Relaxed surfaces of Pr2NiIr3 (R-3m)

Miller indices refer to the conventional cell with roughly a = 5.5 Å, c = 12.8 Å. A slab's termination, or an adsorbate's site, needn't be the most stable one. Unless it was free, the lattice is the bulk crystal's, which may come from another functional.

A (01-12) slab (12 Ir, 4 Ni and 8 Pr atoms), relaxed in RPBE:
24
Lattice="5.3611 0 0 0 11.0177 0 0 0 23.2411" pbc="T T F"
Ni 0.028 0 8.084
Ir 2.649 0 8.057
Pr 1.473 2.683 8.562
Pr 1.473 8.335 8.562
Ir 4.13 1.466 9.718
Ir 4.13 9.552 9.718
Ir 4.108 4.214 9.801
Ir 4.108 6.803 9.801
Pr 1.473 5.509 10.648
Pr 1.444 0 10.696
Ir 0.15 2.779 11.621
Ni 2.83 2.767 11.621
Ir 0.15 8.239 11.621
Ni 2.83 8.251 11.621
Pr 4.216 0 12.545
Pr 4.188 5.509 12.593
Ir 1.552 4.214 13.44
Ir 1.552 6.803 13.44
Ir 1.531 1.466 13.524
Ir 1.531 9.552 13.524
Pr 4.188 2.683 14.679
Pr 4.188 8.335 14.679
Ni 0.272 0 15.157
Ir 3.012 0 15.184

A (01-12) slab with CO added as an adsorbate (1 C, 12 Ir, 4 Ni, 1 O and 8 Pr atoms), relaxed in RPBE with the first 14 atoms held:
26
Lattice="5.3611 0 0 0 11.0177 0 0 0 23.2411" pbc="T T F"
Ni 0.028 0 6.834
Ir 2.649 0 6.807
Pr 1.473 2.683 7.312
Pr 1.473 8.335 7.312
Ir 4.13 1.466 8.468
Ir 4.13 9.552 8.468
Ir 4.108 4.214 8.551
Ir 4.108 6.803 8.551
Pr 1.444 0 9.446
Pr 1.473 5.509 9.398
Ir 0.15 2.779 10.371
Ni 2.83 2.767 10.371
Ir 0.15 8.239 10.371
Ni 2.83 8.251 10.371
Pr 4.233 0 11.337
Pr 4.098 5.509 11.35
Ir 1.555 1.474 12.295
Ir 1.467 4.109 12.275
Ir 1.468 6.91 12.275
Ir 1.554 9.545 12.295
C 0.614 5.51 13.353
Pr 4.204 2.739 13.514
Pr 4.203 8.279 13.514
Ni 0.252 0.001 13.911
Ir 3.002 0.001 13.948
O 4.889 5.511 14.079
